Relaxed structures from a DFT study of an adlayer of atomic P on Pt(111)

They can include metastable forms and reference structures, such as a clean host or a free molecule. Learned potentials proposed many of the starting structures, and made any amorphous part.

A slab (P9Pt76), relaxed in rev-vdW-DF2 with the first 38 atoms held:
85
Lattice="12.1874 0 0 -6.0937 10.5546 0 0 0 22.5" pbc="T T F"
Pt 0 0 6
Pt 4.811 0.555 6
Pt 9.622 1.111 6
Pt 2.245 1.667 6
Pt 7.056 2.222 6
Pt -0.321 2.777 6
Pt 4.49 3.333 6
Pt 9.301 3.889 6
Pt 1.924 4.444 6
Pt 6.735 5 6
Pt -0.641 5.555 6
Pt 4.169 6.111 6
Pt -3.207 6.666 6
Pt 1.604 7.222 6
Pt 6.414 7.777 6
Pt -0.962 8.333 6
Pt 3.849 8.888 6
Pt -3.528 9.444 6
Pt 1.283 9.999 6
Pt 3.207 0.37 8.283
Pt 8.018 0.926 8.283
Pt 0.641 1.481 8.283
Pt 5.452 2.037 8.283
Pt 10.263 2.592 8.283
Pt 2.886 3.148 8.283
Pt 7.697 3.703 8.283
Pt 0.321 4.259 8.283
Pt 5.132 4.814 8.283
Pt -2.245 5.37 8.283
Pt 2.566 5.925 8.283
Pt 7.377 6.481 8.283
Pt 0 7.036 8.283
Pt 4.811 7.592 8.283
Pt -2.566 8.147 8.283
Pt 2.245 8.703 8.283
Pt -5.132 9.258 8.283
Pt -0.321 9.814 8.283
Pt 4.49 10.369 8.283
Pt 8.656 2.415 10.541
Pt -1.604 6.855 10.53
Pt 1.616 0.212 10.565
Pt 6.399 0.739 10.564
Pt 11.241 1.329 10.563
Pt 3.846 1.843 10.582
Pt 1.293 2.962 10.618
Pt 6.099 3.543 10.582
Pt -1.261 4.081 10.576
Pt 3.552 4.656 10.559
Pt 8.318 5.18 10.578
Pt 0.987 5.765 10.564
Pt 5.774 6.318 10.647
Pt -4.183 7.966 10.559
Pt 0.667 8.52 10.578
Pt 5.469 9.062 10.597
Pt -1.916 9.639 10.572
Pt 2.921 10.174 10.58
Pt 3.226 7.411 10.65
Pt 0.04 0.116 12.826
Pt 4.47 3.241 12.831
Pt 1.982 4.547 12.831
Pt -3.141 6.663 12.827
Pt -3.559 9.39 12.844
Pt 9.608 1.124 12.871
Pt 7.076 2.23 12.865
Pt 9.282 3.918 12.903
Pt -0.666 5.531 12.87
Pt -1.008 8.364 12.879
Pt 1.324 9.984 12.887
Pt 3.858 8.99 13.017
Pt 4.856 0.52 13.094
Pt 2.251 1.699 13.117
Pt -0.31 2.843 13.113
Pt 6.782 4.935 13.08
Pt 4.219 6.131 13.116
Pt 1.564 7.257 13.071
Pt 6.429 7.806 13.132
P 6.648 0.763 14.549
P 10.082 2.582 14.548
P -0.234 7.013 14.529
P 3.133 0.149 14.584
P 1.41 3.258 14.597
P 5.052 4.531 14.582
P 7.657 6.479 14.586
P 5.554 9.385 14.587
P 3.183 7.489 14.668

A slab (P12Pt76), relaxed in rev-vdW-DF2 with the first 38 atoms held:
88
Lattice="12.1874 0 0 -6.0937 10.5546 0 0 0 22.5" pbc="T T F"
Pt 0 0 6
Pt 4.811 0.555 6
Pt 9.622 1.111 6
Pt 2.245 1.667 6
Pt 7.056 2.222 6
Pt -0.321 2.777 6
Pt 4.49 3.333 6
Pt 9.301 3.889 6
Pt 1.924 4.444 6
Pt 6.735 5 6
Pt -0.641 5.555 6
Pt 4.169 6.111 6
Pt -3.207 6.666 6
Pt 1.604 7.222 6
Pt 6.414 7.777 6
Pt -0.962 8.333 6
Pt 3.849 8.888 6
Pt -3.528 9.444 6
Pt 1.283 9.999 6
Pt 3.207 0.37 8.283
Pt 8.018 0.926 8.283
Pt 0.641 1.481 8.283
Pt 5.452 2.037 8.283
Pt 10.263 2.592 8.283
Pt 2.886 3.148 8.283
Pt 7.697 3.703 8.283
Pt 0.321 4.259 8.283
Pt 5.132 4.814 8.283
Pt -2.245 5.37 8.283
Pt 2.566 5.925 8.283
Pt 7.377 6.481 8.283
Pt 0 7.036 8.283
Pt 4.811 7.592 8.283
Pt -2.566 8.147 8.283
Pt 2.245 8.703 8.283
Pt -5.132 9.258 8.283
Pt -0.321 9.814 8.283
Pt 4.49 10.369 8.283
Pt 1.605 0.181 10.578
Pt 6.426 0.704 10.567
Pt 11.233 1.287 10.589
Pt 3.845 1.847 10.59
Pt 8.664 2.419 10.576
Pt 1.288 2.948 10.591
Pt 6.111 3.506 10.575
Pt -1.256 4.098 10.566
Pt 3.532 4.608 10.556
Pt 8.326 5.173 10.575
Pt 0.962 5.77 10.615
Pt 5.744 6.3 10.567
Pt -1.615 6.855 10.556
Pt 3.183 7.383 10.613
Pt -4.163 7.966 10.591
Pt 0.677 8.503 10.618
Pt 5.462 9.075 10.591
Pt -1.932 9.63 10.592
Pt 2.903 10.191 10.555
Pt 4.947 0.464 12.892
Pt 9.69 1.079 12.913
Pt 7.126 2.235 12.927
Pt -0.307 2.927 12.881
Pt 4.441 3.279 12.913
Pt 9.263 3.927 12.931
Pt 1.92 4.402 12.868
Pt 6.721 4.93 12.935
Pt -0.501 5.651 12.941
Pt 4.011 6.165 12.941
Pt -3.214 6.726 12.914
Pt 6.272 7.692 12.887
Pt -0.98 8.349 12.865
Pt 3.88 8.888 12.865
Pt 1.31 9.832 12.945
Pt -0.022 0.054 13.031
Pt 2.316 1.642 13.034
Pt -3.573 9.378 13.026
Pt 1.605 7.22 14.076
P 3.383 0.282 14.613
P 8.07 0.825 14.626
P 0.607 1.658 14.614
P 5.485 2.003 14.595
P 10.284 2.61 14.597
P 5.019 4.814 14.618
P -2.175 5.452 14.623
P 7.354 6.468 14.597
P 6.909 9.124 14.613
P 2.632 5.324 14.804
P -0.553 7.268 14.803
P 2.73 9.06 14.804

A slab (P12Pt76), relaxed in rev-vdW-DF2 with the first 38 atoms held:
88
Lattice="12.1874 0 0 -6.0937 10.5546 0 0 0 22.5" pbc="T T F"
Pt 0 0 6
Pt 4.811 0.555 6
Pt 9.622 1.111 6
Pt 2.245 1.667 6
Pt 7.056 2.222 6
Pt -0.321 2.777 6
Pt 4.49 3.333 6
Pt 9.301 3.889 6
Pt 1.924 4.444 6
Pt 6.735 5 6
Pt -0.641 5.555 6
Pt 4.169 6.111 6
Pt -3.207 6.666 6
Pt 1.604 7.222 6
Pt 6.414 7.777 6
Pt -0.962 8.333 6
Pt 3.849 8.888 6
Pt -3.528 9.444 6
Pt 1.283 9.999 6
Pt 3.207 0.37 8.283
Pt 8.018 0.926 8.283
Pt 0.641 1.481 8.283
Pt 5.452 2.037 8.283
Pt 10.263 2.592 8.283
Pt 2.886 3.148 8.283
Pt 7.697 3.703 8.283
Pt 0.321 4.259 8.283
Pt 5.132 4.814 8.283
Pt -2.245 5.37 8.283
Pt 2.566 5.925 8.283
Pt 7.377 6.481 8.283
Pt 0 7.036 8.283
Pt 4.811 7.592 8.283
Pt -2.566 8.147 8.283
Pt 2.245 8.703 8.283
Pt -5.132 9.258 8.283
Pt -0.321 9.814 8.283
Pt 4.49 10.369 8.283
Pt 1.594 0.231 10.545
Pt -4.179 7.944 10.517
Pt 0.677 8.486 10.54
Pt -1.918 9.653 10.54
Pt 6.39 0.735 10.557
Pt 11.216 1.327 10.589
Pt 3.869 1.888 10.644
Pt 8.683 2.406 10.571
Pt 1.304 2.965 10.618
Pt 6.075 3.53 10.605
Pt -1.252 4.093 10.62
Pt 3.55 4.619 10.61
Pt 8.349 5.147 10.57
Pt 0.977 5.726 10.627
Pt 5.769 6.304 10.58
Pt -1.587 6.825 10.559
Pt 3.233 7.402 10.613
Pt 5.427 9.056 10.607
Pt 2.921 10.159 10.571
Pt -3.618 9.381 12.74
Pt 12.139 0.036 12.832
Pt 7.11 2.191 12.807
Pt -3.185 6.732 12.825
Pt -1.026 8.394 12.798
Pt 1.24 9.932 12.803
Pt 9.582 0.898 12.931
Pt 2.124 4.458 12.913
Pt 6.807 4.926 12.891
Pt 4.277 6.128 12.946
Pt 1.746 7.288 12.947
Pt 2.255 1.622 13.033
Pt -0.254 2.742 12.993
Pt 9.299 3.819 12.991
Pt 6.309 7.875 12.997
Pt 4.819 0.503 13.072
Pt -0.562 5.618 13.166
Pt 4.663 3.249 13.873
Pt 3.843 8.883 14.086
P 3.091 0.016 14.541
P 0.048 7.463 14.535
P 10.255 2.384 14.563
P -2.426 5.412 14.605
P 7.396 6.526 14.576
P 6.015 1.61 14.72
P 0.514 4.17 14.675
P 2.367 10.469 14.746
P 2.607 3.027 14.83
P 5.348 5.207 14.812
P 3.075 6.878 14.834
P 5.957 9.378 14.766

A slab (P12Pt76), relaxed in rev-vdW-DF2 with the first 38 atoms held:
88
Lattice="12.1874 0 0 -6.0937 10.5546 0 0 0 22.5" pbc="T T F"
Pt 0 0 6
Pt 4.811 0.555 6
Pt 9.622 1.111 6
Pt 2.245 1.667 6
Pt 7.056 2.222 6
Pt -0.321 2.777 6
Pt 4.49 3.333 6
Pt 9.301 3.889 6
Pt 1.924 4.444 6
Pt 6.735 5 6
Pt -0.641 5.555 6
Pt 4.169 6.111 6
Pt -3.207 6.666 6
Pt 1.604 7.222 6
Pt 6.414 7.777 6
Pt -0.962 8.333 6
Pt 3.849 8.888 6
Pt -3.528 9.444 6
Pt 1.283 9.999 6
Pt 3.207 0.37 8.283
Pt 8.018 0.926 8.283
Pt 0.641 1.481 8.283
Pt 5.452 2.037 8.283
Pt 10.263 2.592 8.283
Pt 2.886 3.148 8.283
Pt 7.697 3.703 8.283
Pt 0.321 4.259 8.283
Pt 5.132 4.814 8.283
Pt -2.245 5.37 8.283
Pt 2.566 5.925 8.283
Pt 7.377 6.481 8.283
Pt 0 7.036 8.283
Pt 4.811 7.592 8.283
Pt -2.566 8.147 8.283
Pt 2.245 8.703 8.283
Pt -5.132 9.258 8.283
Pt -0.321 9.814 8.283
Pt 4.49 10.369 8.283
Pt -4.177 7.93 10.538
Pt -1.925 9.618 10.543
Pt 1.591 0.214 10.551
Pt 6.401 0.718 10.555
Pt 11.22 1.322 10.581
Pt 3.857 1.855 10.577
Pt 8.696 2.412 10.578
Pt 1.28 2.972 10.608
Pt 6.101 3.525 10.565
Pt -1.249 4.102 10.637
Pt 3.526 4.64 10.564
Pt 8.364 5.148 10.573
Pt 0.963 5.752 10.621
Pt 5.764 6.308 10.587
Pt -1.578 6.819 10.582
Pt 0.686 8.505 10.579
Pt 5.414 9.051 10.594
Pt 2.909 10.163 10.575
Pt 3.225 7.413 10.654
Pt 12.128 -0.001 12.813
Pt 7.087 2.205 12.82
Pt -1.014 8.366 12.827
Pt -3.604 9.343 12.783
Pt 9.59 0.919 12.903
Pt 4.511 3.219 12.907
Pt 1.943 4.565 12.883
Pt 6.844 4.938 12.896
Pt -3.096 6.677 12.854
Pt 1.232 9.95 12.9
Pt 4.736 0.504 13.029
Pt 2.151 1.611 13.003
Pt -0.282 2.776 12.998
Pt 9.328 3.832 13.026
Pt 4.246 6.1 12.985
Pt 1.681 7.298 13.004
Pt 6.33 7.827 12.979
Pt -0.572 5.695 13.861
Pt 3.888 8.828 14.064
P 3.032 0.096 14.544
P 6.419 0.923 14.57
P 10.257 2.361 14.582
P 2.846 3.161 14.614
P 5.246 4.687 14.574
P 7.434 6.502 14.553
P 0.096 7.72 14.694
P 6.008 9.342 14.741
P 0.583 3.962 14.8
P -2.622 5.32 14.775
P 3.06 6.861 14.844
P 2.596 10.513 14.835

A slab (P15Pt76), relaxed in rev-vdW-DF2 with the first 38 atoms held:
91
Lattice="12.1874 0 0 -6.0937 10.5546 0 0 0 22.5" pbc="T T F"
Pt 0 0 6
Pt 4.811 0.555 6
Pt 9.622 1.111 6
Pt 2.245 1.667 6
Pt 7.056 2.222 6
Pt -0.321 2.777 6
Pt 4.49 3.333 6
Pt 9.301 3.889 6
Pt 1.924 4.444 6
Pt 6.735 5 6
Pt -0.641 5.555 6
Pt 4.169 6.111 6
Pt -3.207 6.666 6
Pt 1.604 7.222 6
Pt 6.414 7.777 6
Pt -0.962 8.333 6
Pt 3.849 8.888 6
Pt -3.528 9.444 6
Pt 1.283 9.999 6
Pt 3.207 0.37 8.283
Pt 8.018 0.926 8.283
Pt 0.641 1.481 8.283
Pt 5.452 2.037 8.283
Pt 10.263 2.592 8.283
Pt 2.886 3.148 8.283
Pt 7.697 3.703 8.283
Pt 0.321 4.259 8.283
Pt 5.132 4.814 8.283
Pt -2.245 5.37 8.283
Pt 2.566 5.925 8.283
Pt 7.377 6.481 8.283
Pt 0 7.036 8.283
Pt 4.811 7.592 8.283
Pt -2.566 8.147 8.283
Pt 2.245 8.703 8.283
Pt -5.132 9.258 8.283
Pt -0.321 9.814 8.283
Pt 4.49 10.369 8.283
Pt 11.23 1.313 10.534
Pt 3.847 1.867 10.538
Pt 1.279 2.991 10.535
Pt 8.342 5.214 10.544
Pt 2.856 10.163 10.545
Pt 1.608 0.154 10.569
Pt 6.396 0.756 10.612
Pt 8.625 2.442 10.57
Pt 6.083 3.525 10.608
Pt -1.252 4.099 10.592
Pt 3.526 4.665 10.63
Pt 0.958 5.746 10.633
Pt 5.745 6.288 10.616
Pt -1.582 6.837 10.607
Pt 3.21 7.383 10.62
Pt -4.175 7.985 10.592
Pt 0.617 8.509 10.591
Pt 5.444 9.053 10.561
Pt -1.957 9.609 10.553
Pt 4.598 0.41 12.833
Pt 9.643 1.134 12.759
Pt 2.238 1.722 12.779
Pt 9.452 4.019 12.838
Pt -3.28 6.752 12.848
Pt -6.007 10.553 12.847
Pt -0.383 2.761 12.945
Pt 4.45 3.391 12.927
Pt 6.725 4.984 12.906
Pt 1.636 7.157 12.937
Pt 6.377 7.77 12.922
Pt -1.091 8.308 12.907
Pt 3.875 8.889 12.907
Pt 1.237 9.898 12.948
Pt 1.837 4.488 12.957
Pt 7.029 2.162 13.154
Pt -0.753 5.749 13.931
Pt 4.204 6.077 13.937
Pt -3.726 9.669 14.084
P 8.278 0.761 14.541
P 5.167 1.84 14.51
P 7.962 3.817 14.521
P 0.417 3.996 14.773
P 3.282 4.183 14.791
P 6.289 6.262 14.85
P 3.013 7.773 14.827
P 4.864 9.996 14.816
P -0.005 1.469 14.893
P 0.059 9.165 14.965
P 2.209 1.22 15.057
P -2.674 6.298 15.057
P -2.085 8.463 15.066
P 6.651 8.625 15.118
P 0.802 7.079 15.212

A slab (P15Pt76), relaxed in rev-vdW-DF2 with the first 38 atoms held:
91
Lattice="12.1874 0 0 -6.0937 10.5546 0 0 0 22.5" pbc="T T F"
Pt 0 0 6
Pt 4.811 0.555 6
Pt 9.622 1.111 6
Pt 2.245 1.667 6
Pt 7.056 2.222 6
Pt -0.321 2.777 6
Pt 4.49 3.333 6
Pt 9.301 3.889 6
Pt 1.924 4.444 6
Pt 6.735 5 6
Pt -0.641 5.555 6
Pt 4.169 6.111 6
Pt -3.207 6.666 6
Pt 1.604 7.222 6
Pt 6.414 7.777 6
Pt -0.962 8.333 6
Pt 3.849 8.888 6
Pt -3.528 9.444 6
Pt 1.283 9.999 6
Pt 3.207 0.37 8.283
Pt 8.018 0.926 8.283
Pt 0.641 1.481 8.283
Pt 5.452 2.037 8.283
Pt 10.263 2.592 8.283
Pt 2.886 3.148 8.283
Pt 7.697 3.703 8.283
Pt 0.321 4.259 8.283
Pt 5.132 4.814 8.283
Pt -2.245 5.37 8.283
Pt 2.566 5.925 8.283
Pt 7.377 6.481 8.283
Pt 0 7.036 8.283
Pt 4.811 7.592 8.283
Pt -2.566 8.147 8.283
Pt 2.245 8.703 8.283
Pt -5.132 9.258 8.283
Pt -0.321 9.814 8.283
Pt 4.49 10.369 8.283
Pt 3.88 1.834 10.543
Pt 1.29 2.954 10.532
Pt 1.599 0.159 10.571
Pt 6.384 0.714 10.572
Pt 11.204 1.307 10.56
Pt 8.635 2.399 10.599
Pt 6.124 3.512 10.563
Pt -1.299 4.075 10.593
Pt 3.54 4.66 10.57
Pt 8.332 5.195 10.6
Pt 0.953 5.746 10.577
Pt 5.777 6.285 10.585
Pt -1.611 6.851 10.557
Pt 3.212 7.403 10.625
Pt -4.136 7.971 10.604
Pt 0.659 8.513 10.599
Pt 5.433 9.099 10.57
Pt -1.928 9.657 10.61
Pt 2.849 10.174 10.58
Pt 2.427 1.661 12.777
Pt 4.455 3.395 12.799
Pt 6.378 7.824 12.822
Pt -1.029 8.313 12.812
Pt 9.66 1.155 12.87
Pt 6.72 1.916 12.909
Pt -0.306 2.834 12.924
Pt 1.954 4.375 12.878
Pt -0.623 5.534 12.932
Pt 0.093 0.053 12.952
Pt 9.244 3.772 12.957
Pt 6.778 4.975 13.009
Pt -3.253 6.647 13.023
Pt 1.607 7.102 13.034
Pt 3.84 8.881 12.964
Pt 1.283 9.848 13.035
Pt 4.246 6.077 13.11
Pt -3.524 9.409 13.06
Pt 4.593 0.466 14.158
P 8.169 0.948 14.621
P 1.227 1.157 14.618
P -2.23 5.243 14.584
P 4.528 10.373 14.591
P 7.609 3.34 14.67
P 3.202 7.443 14.668
P -0.165 9.221 14.72
P 5.259 2.574 14.769
P 5.711 5.748 14.948
P 0.463 6.183 14.944
P -3.575 7.888 15.03
P 0.005 2.914 15.249
P 1.743 4.34 15.184
P 6.382 7.892 15.155
P -3.296 10.221 15.373

A slab (P15Pt76), relaxed in rev-vdW-DF2 with the first 38 atoms held:
91
Lattice="12.1874 0 0 -6.0937 10.5546 0 0 0 22.5" pbc="T T F"
Pt 0 0 6
Pt 4.811 0.555 6
Pt 9.622 1.111 6
Pt 2.245 1.667 6
Pt 7.056 2.222 6
Pt -0.321 2.777 6
Pt 4.49 3.333 6
Pt 9.301 3.889 6
Pt 1.924 4.444 6
Pt 6.735 5 6
Pt -0.641 5.555 6
Pt 4.169 6.111 6
Pt -3.207 6.666 6
Pt 1.604 7.222 6
Pt 6.414 7.777 6
Pt -0.962 8.333 6
Pt 3.849 8.888 6
Pt -3.528 9.444 6
Pt 1.283 9.999 6
Pt 3.207 0.37 8.283
Pt 8.018 0.926 8.283
Pt 0.641 1.481 8.283
Pt 5.452 2.037 8.283
Pt 10.263 2.592 8.283
Pt 2.886 3.148 8.283
Pt 7.697 3.703 8.283
Pt 0.321 4.259 8.283
Pt 5.132 4.814 8.283
Pt -2.245 5.37 8.283
Pt 2.566 5.925 8.283
Pt 7.377 6.481 8.283
Pt 0 7.036 8.283
Pt 4.811 7.592 8.283
Pt -2.566 8.147 8.283
Pt 2.245 8.703 8.283
Pt -5.132 9.258 8.283
Pt -0.321 9.814 8.283
Pt 4.49 10.369 8.283
Pt 11.23 1.314 10.534
Pt 3.847 1.868 10.538
Pt 1.279 2.992 10.535
Pt 8.342 5.215 10.544
Pt 2.856 10.163 10.545
Pt 1.608 0.155 10.57
Pt 6.395 0.757 10.612
Pt 8.624 2.443 10.57
Pt 6.082 3.526 10.607
Pt -1.252 4.099 10.592
Pt 3.526 4.666 10.63
Pt 0.958 5.747 10.633
Pt 5.745 6.289 10.617
Pt -1.582 6.837 10.607
Pt 3.21 7.385 10.621
Pt -4.175 7.986 10.592
Pt 0.617 8.51 10.591
Pt 5.444 9.053 10.561
Pt -1.957 9.61 10.553
Pt 0.087 -0.001 12.847
Pt 4.597 0.411 12.833
Pt 9.644 1.136 12.758
Pt 2.237 1.723 12.779
Pt 9.453 4.022 12.837
Pt -3.279 6.755 12.847
Pt -0.383 2.762 12.946
Pt 4.452 3.392 12.926
Pt 6.726 4.986 12.907
Pt 1.637 7.157 12.936
Pt 6.377 7.771 12.922
Pt -1.088 8.31 12.906
Pt 3.876 8.891 12.909
Pt 1.238 9.899 12.949
Pt 1.84 4.488 12.958
Pt 7.03 2.163 13.153
Pt -0.752 5.751 13.929
Pt 4.205 6.077 13.939
Pt -3.726 9.67 14.084
P 8.281 0.762 14.54
P 5.168 1.841 14.51
P 7.964 3.818 14.521
P 0.417 3.999 14.773
P 3.285 4.182 14.792
P 3.013 7.773 14.828
P 4.866 9.996 14.819
P -0.006 1.469 14.895
P 6.29 6.263 14.851
P 0.058 9.166 14.966
P 2.209 1.222 15.057
P -2.672 6.297 15.056
P -2.085 8.463 15.063
P 6.652 8.625 15.119
P 0.803 7.08 15.212

A slab (P15Pt76), relaxed in rev-vdW-DF2 with the first 38 atoms held:
91
Lattice="12.1874 0 0 -6.0937 10.5546 0 0 0 22.5" pbc="T T F"
Pt 0 0 6
Pt 4.811 0.555 6
Pt 9.622 1.111 6
Pt 2.245 1.667 6
Pt 7.056 2.222 6
Pt -0.321 2.777 6
Pt 4.49 3.333 6
Pt 9.301 3.889 6
Pt 1.924 4.444 6
Pt 6.735 5 6
Pt -0.641 5.555 6
Pt 4.169 6.111 6
Pt -3.207 6.666 6
Pt 1.604 7.222 6
Pt 6.414 7.777 6
Pt -0.962 8.333 6
Pt 3.849 8.888 6
Pt -3.528 9.444 6
Pt 1.283 9.999 6
Pt 3.207 0.37 8.283
Pt 8.018 0.926 8.283
Pt 0.641 1.481 8.283
Pt 5.452 2.037 8.283
Pt 10.263 2.592 8.283
Pt 2.886 3.148 8.283
Pt 7.697 3.703 8.283
Pt 0.321 4.259 8.283
Pt 5.132 4.814 8.283
Pt -2.245 5.37 8.283
Pt 2.566 5.925 8.283
Pt 7.377 6.481 8.283
Pt 0 7.036 8.283
Pt 4.811 7.592 8.283
Pt -2.566 8.147 8.283
Pt 2.245 8.703 8.283
Pt -5.132 9.258 8.283
Pt -0.321 9.814 8.283
Pt 4.49 10.369 8.283
Pt 1.281 2.952 10.522
Pt 5.761 6.248 10.545
Pt 5.402 9.105 10.549
Pt 1.586 0.143 10.586
Pt 11.221 1.298 10.564
Pt 3.873 1.824 10.553
Pt 8.63 2.413 10.563
Pt 6.119 3.493 10.598
Pt -1.301 4.073 10.579
Pt 3.532 4.636 10.578
Pt 8.32 5.202 10.605
Pt 0.945 5.743 10.564
Pt -1.619 6.855 10.55
Pt 3.197 7.396 10.62
Pt -4.135 7.97 10.58
Pt 0.635 8.529 10.597
Pt -1.928 9.672 10.599
Pt 2.84 10.161 10.586
Pt 6.397 0.75 10.67
Pt 6.34 7.774 12.694
Pt 9.639 1.126 12.787
Pt 2.329 1.671 12.761
Pt 4.448 3.324 12.814
Pt -1.106 8.313 12.801
Pt -0.327 2.818 12.93
Pt 9.291 3.784 12.898
Pt 1.932 4.376 12.883
Pt -0.631 5.547 12.916
Pt 6.732 5 13.034
Pt 4.163 6.04 13.049
Pt -3.289 6.661 13.045
Pt 1.557 7.139 12.993
Pt 3.809 8.882 13.033
Pt 1.214 9.857 13.044
Pt 12.128 0.006 13.051
Pt -3.624 9.44 13.052
Pt 6.86 2.007 13.154
Pt 4.578 0.434 14.069
P 8.316 0.75 14.565
P 1.115 1.21 14.611
P -2.239 5.258 14.582
P 7.736 3.656 14.656
P 3.136 7.358 14.67
P -0.231 9.181 14.722
P 5.193 2.496 14.799
P 0.441 6.216 14.928
P 5.501 5.675 14.958
P 6.348 7.81 14.97
P -3.589 7.984 15.013
P 4.985 9.65 14.957
P 1.701 4.362 15.185
P -0.07 2.975 15.26
P -3.337 10.326 15.327

A slab (P19Pt76), relaxed in rev-vdW-DF2 with the first 38 atoms held:
95
Lattice="12.1874 0 0 -6.0937 10.5546 0 0 0 22.5" pbc="T T F"
Pt 0 0 6
Pt 4.811 0.555 6
Pt 9.622 1.111 6
Pt 2.245 1.667 6
Pt 7.056 2.222 6
Pt -0.321 2.777 6
Pt 4.49 3.333 6
Pt 9.301 3.889 6
Pt 1.924 4.444 6
Pt 6.735 5 6
Pt -0.641 5.555 6
Pt 4.169 6.111 6
Pt -3.207 6.666 6
Pt 1.604 7.222 6
Pt 6.414 7.777 6
Pt -0.962 8.333 6
Pt 3.849 8.888 6
Pt -3.528 9.444 6
Pt 1.283 9.999 6
Pt 3.207 0.37 8.283
Pt 8.018 0.926 8.283
Pt 0.641 1.481 8.283
Pt 5.452 2.037 8.283
Pt 10.263 2.592 8.283
Pt 2.886 3.148 8.283
Pt 7.697 3.703 8.283
Pt 0.321 4.259 8.283
Pt 5.132 4.814 8.283
Pt -2.245 5.37 8.283
Pt 2.566 5.925 8.283
Pt 7.377 6.481 8.283
Pt 0 7.036 8.283
Pt 4.811 7.592 8.283
Pt -2.566 8.147 8.283
Pt 2.245 8.703 8.283
Pt -5.132 9.258 8.283
Pt -0.321 9.814 8.283
Pt 4.49 10.369 8.283
Pt 6.408 0.74 10.539
Pt 8.664 2.405 10.541
Pt 1.286 2.964 10.526
Pt 0.929 5.741 10.523
Pt -4.13 7.952 10.548
Pt -1.898 9.613 10.546
Pt 1.584 0.176 10.577
Pt 11.239 1.275 10.557
Pt 3.855 1.9 10.556
Pt 6.072 3.55 10.589
Pt -1.276 4.087 10.606
Pt 8.343 5.19 10.604
Pt 5.766 6.279 10.61
Pt 3.279 7.377 10.631
Pt 0.628 8.504 10.561
Pt 5.447 9.095 10.607
Pt 2.884 10.126 10.565
Pt 3.552 4.664 10.701
Pt -1.582 6.827 10.666
Pt 1.616 7.158 12.738
Pt 4.837 0.651 12.839
Pt 9.728 1.041 12.771
Pt 2.231 1.757 12.819
Pt 7.028 2.306 12.83
Pt 1.725 4.526 12.786
Pt 6.486 7.801 12.752
Pt -3.437 9.515 12.797
Pt -0.303 2.645 12.878
Pt 9.369 3.789 12.879
Pt 1.264 9.938 12.89
Pt 6.513 5.07 13.014
Pt -3.254 6.47 12.995
Pt -0.955 8.045 13.092
Pt 3.886 8.714 13.068
Pt 4.252 3.614 13.203
Pt -5.769 10.467 13.986
Pt -0.676 5.478 14.216
P 8.086 0.923 14.519
P 5.586 2.278 14.707
P -2.825 8.196 14.73
P 4.259 10.503 14.727
P 0.161 9.2 14.84
P -2.415 10.521 14.763
P 1.643 7.569 14.938
P 7.009 8.418 14.889
P 1.587 4.361 15.023
Pt 5.246 6.755 14.97
P 1.9 1.243 15.076
P -0.314 3.237 15.079
P 6.809 4.139 15.06
P 8.919 3.539 15.159
P -2.731 5.738 15.18
P 3.669 8.335 15.448
P 3.603 3.546 15.479
P 0.678 6.014 16.152
P 4.132 5.363 16.635
P 6.306 5.477 16.735

A slab (P19Pt76), relaxed in rev-vdW-DF2 with the first 38 atoms held:
95
Lattice="12.1874 0 0 -6.0937 10.5546 0 0 0 22.5" pbc="T T F"
Pt 0 0 6
Pt 4.811 0.555 6
Pt 9.622 1.111 6
Pt 2.245 1.667 6
Pt 7.056 2.222 6
Pt -0.321 2.777 6
Pt 4.49 3.333 6
Pt 9.301 3.889 6
Pt 1.924 4.444 6
Pt 6.735 5 6
Pt -0.641 5.555 6
Pt 4.169 6.111 6
Pt -3.207 6.666 6
Pt 1.604 7.222 6
Pt 6.414 7.777 6
Pt -0.962 8.333 6
Pt 3.849 8.888 6
Pt -3.528 9.444 6
Pt 1.283 9.999 6
Pt 3.207 0.37 8.283
Pt 8.018 0.926 8.283
Pt 0.641 1.481 8.283
Pt 5.452 2.037 8.283
Pt 10.263 2.592 8.283
Pt 2.886 3.148 8.283
Pt 7.697 3.703 8.283
Pt 0.321 4.259 8.283
Pt 5.132 4.814 8.283
Pt -2.245 5.37 8.283
Pt 2.566 5.925 8.283
Pt 7.377 6.481 8.283
Pt 0 7.036 8.283
Pt 4.811 7.592 8.283
Pt -2.566 8.147 8.283
Pt 2.245 8.703 8.283
Pt -5.132 9.258 8.283
Pt -0.321 9.814 8.283
Pt 4.49 10.369 8.283
Pt 1.599 0.155 10.544
Pt 1.27 2.978 10.506
Pt 0.927 5.744 10.524
Pt 6.404 0.759 10.593
Pt 11.204 1.308 10.555
Pt 3.882 1.877 10.558
Pt 8.638 2.398 10.575
Pt -1.277 4.098 10.614
Pt 3.545 4.607 10.593
Pt 8.353 5.182 10.613
Pt 5.813 6.289 10.587
Pt -1.59 6.827 10.616
Pt 3.225 7.43 10.568
Pt -4.13 7.934 10.573
Pt 0.629 8.531 10.552
Pt 5.435 9.092 10.61
Pt -1.906 9.627 10.554
Pt 2.866 10.162 10.611
Pt 6.1 3.536 10.657
Pt 2.268 1.771 12.726
Pt 1.764 4.52 12.823
Pt 4.107 6.117 12.802
Pt 1.524 7.143 12.781
Pt 4.762 0.485 12.931
Pt 9.662 1.128 12.86
Pt -0.32 2.838 12.913
Pt 9.352 3.841 12.89
Pt 6.386 7.816 12.892
Pt -0.963 8.123 12.936
Pt -3.494 9.32 12.852
Pt -6.001 10.543 12.911
Pt 6.996 2.27 12.982
Pt -3.15 6.52 13.035
Pt 1.228 9.909 12.966
Pt 6.685 5.089 13.111
Pt 3.777 8.79 13.222
Pt 4.325 3.435 13.261
Pt -0.63 5.495 14.176
P 8.073 0.843 14.587
P 1.288 0.981 14.64
P 4.559 10.51 14.583
P 5.387 1.895 14.715
P -0.022 9.136 14.832
P 3.292 0.009 14.85
P -3.171 8.203 14.932
P 7.003 3.688 14.995
P 4.307 6.059 15.019
P 1.447 7.483 15.012
P 1.653 4.288 15.062
P 6.778 8.22 15.146
P 0.034 2.799 15.231
P 9.189 3.548 15.208
P -2.621 5.751 15.225
P 6.51 6.033 15.346
P 3.804 3.926 15.579
P 3.511 8.12 15.553
P 0.587 5.845 16.19
